Relaxed surfaces of CrRhPt2 (P4/mmm)

Miller indices refer to the conventional cell with roughly a = 3.8 Å, c = 3.9 Å. A slab's termination, or an adsorbate's site, needn't be the most stable one. Unless it was free, the lattice is the bulk crystal's, which may come from another functional.

A (111) slab (5 Cr, 10 Pt and 5 Rh atoms, net moment 13.9 μB), relaxed in r2SCAN:
20
Lattice="5.4456 0 0 2.7228 4.7287 0 0 0 23.2445" pbc="T T F"
Rh 2.723 0.011 7.217
Cr 5.446 0.025 7.15
Pt 4.092 2.413 7.193
Pt 6.799 2.413 7.193
Pt 1.365 0.804 9.425
Pt 4.081 0.804 9.425
Rh 2.723 3.162 9.428
Cr 5.446 3.172 9.359
Cr 2.723 1.593 11.622
Rh 5.446 1.593 11.622
Pt 4.084 3.957 11.622
Pt 6.807 3.957 11.622
Rh 2.723 0.024 13.816
Pt 4.081 2.382 13.819
Pt 6.81 2.382 13.819
Cr 5.446 0.014 13.885
Rh 2.723 3.175 16.027
Pt 1.354 0.773 16.051
Pt 4.092 0.773 16.051
Cr 5.446 3.161 16.094

A (212) slab (16 Cr, 32 Pt and 16 Rh atoms, net moment 44.3 μB), relaxed in r2SCAN:
64
Lattice="5.4565 0 0 0.0219 16.3404 0 0 0 24.6266" pbc="T T F"
Pt 1.463 15.097 7.317
Rh 4.113 15.112 7.309
Cr 2.762 0.947 7.87
Pt 0.035 0.987 7.884
Cr 0.016 9.149 7.897
Pt 2.78 9.186 7.957
Pt 1.42 11.428 8.442
Rh 1.389 3.158 8.531
Pt 4.145 3.184 8.496
Rh 4.112 11.388 8.481
Cr 0.02 5.446 9.07
Pt 2.777 5.434 9.095
Pt 0.029 13.617 9.07
Cr 2.779 13.633 9.051
Pt 1.386 7.644 9.632
Rh 4.125 7.658 9.651
Rh 1.396 15.892 9.826
Pt 4.135 15.879 9.828
Cr 2.763 10.011 10.344
Cr 0.021 1.849 10.41
Pt 0.041 9.993 10.384
Pt 2.749 1.83 10.473
Rh 1.402 12.306 11.02
Pt 4.141 12.306 11.037
Pt 1.394 4.09 11.064
Rh 4.117 4.086 11.05
Pt 0.042 6.367 11.645
Cr 2.764 6.362 11.611
Cr 0.041 14.538 11.702
Pt 2.763 14.549 11.742
Rh 1.404 8.637 12.269
Pt 4.144 8.627 12.271
Pt 1.379 0.469 12.355
Rh 4.118 0.459 12.358
Cr 0.047 10.898 12.925
Pt 2.781 10.887 12.884
Pt 0.023 2.729 12.982
Cr 2.759 2.734 13.015
Rh 1.405 5.009 13.576
Pt 4.128 5.006 13.563
Pt 1.403 13.131 13.589
Rh 4.142 13.131 13.606
Cr 0.045 7.247 14.216
Pt 2.773 7.266 14.153
Pt 0.046 15.444 14.243
Cr 2.781 15.425 14.282
Rh 4.148 9.544 14.8
Pt 1.409 9.558 14.799
Rh 1.397 1.438 14.976
Pt 4.136 1.452 14.995
Pt 2.745 3.662 15.532
Cr 0.046 3.65 15.557
Pt 0.059 11.819 15.556
Cr 2.765 11.803 15.575
Pt 1.377 5.912 16.131
Rh 4.133 5.938 16.096
Rh 1.432 14.048 16.146
Pt 4.124 14.008 16.185
Pt 0.03 8.109 16.742
Cr 0.072 16.288 16.729
Pt 2.764 16.251 16.669
Cr 2.76 8.148 16.756
Rh 1.431 10.324 17.317
Pt 4.081 10.339 17.309

A (001) slab (3 Cr, 6 Pt and 3 Rh atoms, net moment 8.3 μB), relaxed in r2SCAN with the first 4 atoms held:
12
Lattice="3.8506 0 0 0 3.8506 0 0 0 24.0052" pbc="T T F"
Pt 1.925 0 11.036
Pt 0 1.925 11.036
Cr 0 0 12.969
Rh 1.925 1.925 12.969
Pt 1.925 0 7.253
Pt 0 1.925 7.253
Cr 0 0 9.068
Rh 1.925 1.925 9.112
Pt 1.925 0 14.91
Pt 0 1.925 14.91
Cr 0 0 16.813
Rh 1.925 1.925 16.818

A (101) slab (8 Cr, 16 Pt and 8 Rh atoms, net moment 22.9 μB), relaxed in r2SCAN:
32
Lattice="5.4565 0 0 0 7.7012 0 0 0 25.253" pbc="T T F"
Cr 5.452 0 7.309
Pt 2.735 0 7.367
Pt 1.388 1.983 8.541
Pt 1.388 5.719 8.541
Rh 4.075 1.921 8.575
Rh 4.075 5.78 8.575
Pt 5.455 3.851 9.84
Cr 2.732 0 9.912
Cr 2.738 3.851 9.856
Pt 0.003 0 9.971
Rh 1.377 1.935 11.265
Pt 4.113 1.952 11.287
Pt 4.113 5.749 11.287
Rh 1.377 5.766 11.265
Cr 0.021 0 12.643
Pt 2.755 0 12.607
Cr 0.022 3.851 12.61
Pt 2.745 3.851 12.646
Pt 1.387 1.899 13.966
Rh 4.124 1.916 13.988
Pt 1.387 5.803 13.966
Rh 4.124 5.785 13.988
Pt 0.04 3.851 15.282
Cr 2.768 3.851 15.341
Pt 0.045 0 15.413
Cr 2.763 0 15.397
Rh 1.425 1.93 16.678
Pt 4.113 1.868 16.712
Rh 1.425 5.772 16.678
Pt 4.113 5.833 16.712
Cr 0.048 3.851 17.944
Pt 2.765 3.851 17.886
